Relaxed structures: BaB2PbO6

In BaB2PbO6, every B atom was replaced by Al, Ga or In. Each began in the structure of BaB2PbO6, and the atoms and the lattice relaxed within its symmetry.

BaB2PbO6 (R-3), relaxed in r2SCAN+rVV10:
{"group": "R-3", "cell": {"a": 5.101, "c": 18.046}, "sites": [["B", "6c", 0, 0, 0.2333], ["Ba", "3a", 0, 0, 0], ["O", "18f", 0.044, 0.2888, 0.2372], ["Pb", "3b", 0, 0, 0.5]]}

BaB2PbO6 (R-3), relaxed in HISS:
{"group": "R-3", "cell": {"a": 5.072, "c": 18.039}, "sites": [["B", "6c", 0, 0, 0.2328], ["Ba", "3a", 0, 0, 0], ["O", "18f", 0.0417, 0.4266, 0.9031], ["Pb", "3b", 0, 0, 0.5]]}

BaAl2PbO6 (R-3), relaxed in r2SCAN+rVV10:
{"group": "R-3", "cell": {"a": 5.185, "c": 18.979}, "sites": [["Al", "6c", 0, 0, 0.1732], ["Ba", "3a", 0, 0, 0], ["O", "18f", 0.004, 0.6362, 0.5543], ["Pb", "3b", 0, 0, 0.5]]}

BaAl2PbO6 (R-3), relaxed in HISS:
{"group": "R-3", "cell": {"a": 5.158, "c": 18.92}, "sites": [["Al", "6c", 0, 0, 0.1732], ["Ba", "3a", 0, 0, 0], ["O", "18f", 0.0047, 0.3649, 0.5537], ["Pb", "3b", 0, 0, 0.5]]}

BaGa2PbO6 (R-3), relaxed in r2SCAN+rVV10:
{"group": "R-3", "cell": {"a": 5.312, "c": 18.943}, "sites": [["Ba", "3a", 0, 0, 0], ["Ga", "6c", 0, 0, 0.1755], ["O", "18f", 0.0057, 0.6468, 0.5563], ["Pb", "3b", 0, 0, 0.5]]}

BaGa2PbO6 (R-3), relaxed in HISS:
{"group": "R-3", "cell": {"a": 5.286, "c": 18.876}, "sites": [["Ba", "3a", 0, 0, 0], ["Ga", "6c", 0, 0, 0.1759], ["O", "18f", 0.0063, 0.6501, 0.5552], ["Pb", "3b", 0, 0, 0.5]]}

BaIn2PbO6 (R-3), relaxed in PBEsol:
{"group": "R-3", "cell": {"a": 5.648, "c": 18.847}, "sites": [["Ba", "3a", 0, 0, 0], ["In", "6c", 0, 0, 0.1806], ["O", "18f", 0.0085, 0.3208, 0.107], ["Pb", "3b", 0, 0, 0.5]]}

BaIn2PbO6 (R-3), relaxed in r2SCAN:
{"group": "R-3", "cell": {"a": 5.653, "c": 19.034}, "sites": [["Ba", "3a", 0, 0, 0], ["In", "6c", 0, 0, 0.1802], ["O", "18f", 0.0084, 0.6867, 0.108], ["Pb", "3b", 0, 0, 0.5]]}

BaIn2PbO6 (R-3), relaxed in r2SCAN+rVV10:
{"group": "R-3", "cell": {"a": 5.635, "c": 18.92}, "sites": [["Ba", "3a", 0, 0, 0], ["In", "6c", 0, 0, 0.1805], ["O", "18f", 0.0087, 0.6868, 0.1076], ["Pb", "3b", 0, 0, 0.5]]}

BaIn2PbO6 (R-3), relaxed in HISS:
{"group": "R-3", "cell": {"a": 5.603, "c": 18.872}, "sites": [["Ba", "3a", 0, 0, 0], ["In", "6c", 0, 0, 0.1805], ["O", "18f", 0.0092, 0.6562, 0.7756], ["Pb", "3b", 0, 0, 0.5]]}
